Relaxed structures: P63/mmc Re(10-10) on Fm-3m BaS(100)

5 cells of Re(10-10) on 3 of BaS(100), with [0001] along [011]; the film is strained by +1.6% and −1.5% in the plane and +0.2% along its normal. The learned potential PET-MAD placed the film on the substrate, for up to three pairs of terminations. DFT then relaxed up to 6 Å on each side of the interface, with the rest of the substrate held and the rest of the film rigid, and the same atoms of each slab alone.

The interface (Ba18Re50S18), relaxed in r2SCAN+rVV10:
86
Lattice="4.517 0 0 0 13.551 0 0 0 43.2" pbc="T T F"
S 0.002 0.002 7.323
Ba 2.262 2.259 7.317
S 0.002 4.519 7.323
Ba 2.262 6.776 7.317
S 0.002 9.036 7.323
Ba 2.262 11.293 7.317
S 2.26 2.264 10.449
S 2.26 6.781 10.449
S 2.26 11.298 10.449
Ba 0.004 0.004 10.457
Ba 0.004 4.521 10.457
Ba 0.004 9.038 10.457
S 0 0 13.666
Ba 2.259 2.259 13.666
S 0 4.517 13.666
Ba 2.259 6.776 13.666
S 0 9.034 13.666
Ba 2.259 11.293 13.666
Ba 0 0 16.86
S 2.259 2.259 16.86
Ba 0 4.517 16.86
S 2.259 6.776 16.86
Ba 0 9.034 16.86
S 2.259 11.293 16.86
Ba 2.256 2.264 20.048
S 4.514 4.513 20.021
Ba 2.256 6.762 20.047
S 4.515 9.054 20.022
S 4.514 13.524 20.022
Ba 2.256 11.289 20.05
Ba 4.511 0.022 23.192
S 2.252 2.244 23.215
Ba 4.511 4.51 23.222
S 2.252 6.774 23.212
Ba 4.511 8.994 23.191
S 2.252 11.282 23.574
Re 2.251 1.815 25.638
Re 2.251 7.191 25.637
Re 2.251 9.947 25.765
Re 2.251 12.612 25.765
Re 2.251 4.502 25.9
Re 4.51 0.426 26.535
Re 4.51 3.134 26.526
Re 4.51 5.873 26.525
Re 4.51 8.581 26.534
Re 4.51 11.279 26.563
Re 2.251 0.448 28.085
Re 2.251 3.136 28.084
Re 2.251 5.871 28.083
Re 2.251 8.559 28.084
Re 2.25 11.279 28.063
Re 4.509 1.792 28.882
Re 4.51 4.503 28.892
Re 4.509 7.215 28.881
Re 4.509 9.917 28.895
Re 4.51 12.641 28.895
Re 2.251 1.792 30.477
Re 2.25 4.503 30.467
Re 2.25 7.215 30.477
Re 2.25 9.923 30.465
Re 2.251 12.635 30.465
Re 4.51 0.438 31.271
Re 4.51 3.148 31.271
Re 4.51 5.858 31.271
Re 4.51 8.568 31.271
Re 4.51 11.279 31.271
Re 2.249 0.437 32.876
Re 2.249 3.147 32.876
Re 2.249 5.858 32.876
Re 2.249 8.568 32.876
Re 2.249 11.278 32.876
Re 4.51 1.792 33.683
Re 4.51 4.502 33.683
Re 4.51 7.213 33.683
Re 4.51 9.923 33.683
Re 4.51 12.633 33.683
Re 2.253 1.796 35.269
Re 2.253 4.507 35.269
Re 2.253 7.217 35.269
Re 2.253 9.927 35.269
Re 2.253 12.637 35.269
Re 4.507 0.432 35.911
Re 4.507 3.142 35.911
Re 4.507 5.853 35.911
Re 4.507 8.563 35.911
Re 4.507 11.273 35.911

The strained slab of P63/mmc Re(10-10) alone (Re50), relaxed in r2SCAN+rVV10:
50
Lattice="4.517 0 0 0 13.551 0 0 0 24" pbc="T T F"
Re 2.251 1.786 6.945
Re 2.251 4.496 6.945
Re 2.251 7.206 6.945
Re 2.251 9.916 6.945
Re 2.251 12.627 6.945
Re 4.51 0.435 7.602
Re 4.51 3.145 7.602
Re 4.51 5.855 7.602
Re 4.51 8.565 7.602
Re 4.51 11.275 7.602
Re 2.25 0.435 9.189
Re 2.25 3.145 9.189
Re 2.25 5.855 9.189
Re 2.25 8.565 9.189
Re 2.25 11.275 9.189
Re 4.51 1.789 9.998
Re 4.51 4.499 9.998
Re 4.51 7.21 9.998
Re 4.51 9.92 9.998
Re 4.51 12.63 9.998
Re 2.251 1.789 11.591
Re 2.251 4.499 11.591
Re 2.251 7.209 11.591
Re 2.251 9.92 11.591
Re 2.251 12.63 11.591
Re 4.51 0.434 12.39
Re 4.51 3.144 12.39
Re 4.51 5.854 12.39
Re 4.51 8.564 12.39
Re 4.51 11.275 12.39
Re 2.249 0.433 13.995
Re 2.249 3.143 13.995
Re 2.249 5.854 13.995
Re 2.249 8.564 13.995
Re 2.249 11.274 13.995
Re 4.51 1.788 14.802
Re 4.51 4.498 14.802
Re 4.51 7.209 14.802
Re 4.51 9.919 14.802
Re 4.51 12.629 14.802
Re 2.253 1.792 16.388
Re 2.253 4.503 16.388
Re 2.253 7.213 16.388
Re 2.253 9.923 16.388
Re 2.253 12.633 16.388
Re 4.507 0.428 17.03
Re 4.507 3.138 17.03
Re 4.507 5.849 17.03
Re 4.507 8.559 17.03
Re 4.507 11.269 17.03
